Relaxed structures: Fm-3m Pt(111) on Cmc21 Mg2PN3(100)

4 cells of Pt(111) on 1 of Mg2PN3(100), with [1-21] along [001]; the film is strained by +1.3% and −2.8% in the plane and +1.1% along its normal. The learned potential PET-MAD placed the film on the substrate, for up to three pairs of terminations. DFT then relaxed up to 6 Å on each side of the interface, with the rest of the substrate held and the rest of the film rigid, and the same atoms of each slab alone.

The slab of Cmc21 Mg2PN3(100) alone (16 Mg, 24 N and 8 P atoms), relaxed in r2SCAN+rVV10:
48
Lattice="4.6866 0 0 0 5.6369 0 0 0 30.72" pbc="T T F"
Mg 2.381 1.897 6.585
Mg 0.037 3.744 6.586
N 4.471 1.73 6.689
N 2.129 3.909 6.691
N 1.771 0.615 8.08
P 0.104 0.933 8.056
P 2.447 4.706 8.058
N 4.113 5.025 8.081
N 4.456 1.713 9.445
N 2.111 3.925 9.446
Mg 2.335 1.876 9.674
Mg 4.677 3.761 9.672
Mg 4.679 0.936 11.347
Mg 2.336 4.701 11.347
N 2.107 1.11 11.57
N 4.45 4.527 11.57
P 2.444 1.905 12.933
N 4.107 2.199 12.933
N 1.763 3.438 12.933
P 0.101 3.732 12.933
N 2.107 1.11 14.296
N 4.45 4.527 14.296
Mg 4.679 0.936 14.518
Mg 2.336 4.701 14.518
Mg 2.336 1.882 16.197
Mg 4.679 3.755 16.197
N 4.45 1.709 16.419
N 2.107 3.928 16.419
N 1.763 0.62 17.782
P 0.101 0.913 17.782
P 2.444 4.724 17.782
N 4.107 5.017 17.782
N 4.45 1.709 19.145
N 2.107 3.928 19.145
Mg 2.331 1.88 19.374
Mg 4.674 3.757 19.374
Mg 4.674 0.941 21.045
Mg 2.33 4.695 21.045
N 2.109 1.109 21.283
N 4.452 4.528 21.283
N 4.112 2.201 22.642
N 1.768 3.435 22.642
P 2.446 1.893 22.667
P 0.102 3.744 22.667
N 2.125 1.096 24.039
N 4.468 4.541 24.039
Mg 0.036 0.921 24.131
Mg 2.379 4.716 24.131

The strained slab of Fm-3m Pt(111) alone (24 Pt atoms), relaxed in r2SCAN+rVV10:
24
Lattice="4.6866 0 0 0 5.6369 0 0 0 25.6" pbc="T T F"
Pt 2.09 0.73 7.117
Pt 4.433 2.14 7.117
Pt 2.09 3.549 7.117
Pt 4.433 4.958 7.117
Pt 3.681 0.721 9.41
Pt 1.338 2.13 9.41
Pt 3.681 3.54 9.41
Pt 1.338 4.949 9.41
Pt 0.579 0.714 11.673
Pt 2.922 2.123 11.673
Pt 0.579 3.532 11.673
Pt 2.922 4.941 11.673
Pt 2.162 0.71 13.935
Pt 4.505 2.119 13.935
Pt 2.162 3.529 13.935
Pt 4.505 4.938 13.935
Pt 3.735 0.71 16.209
Pt 1.391 2.119 16.209
Pt 3.735 3.528 16.209
Pt 1.391 4.937 16.209
Pt 0.616 0.712 18.521
Pt 2.959 2.121 18.521
Pt 0.616 3.531 18.521
Pt 2.959 4.94 18.521
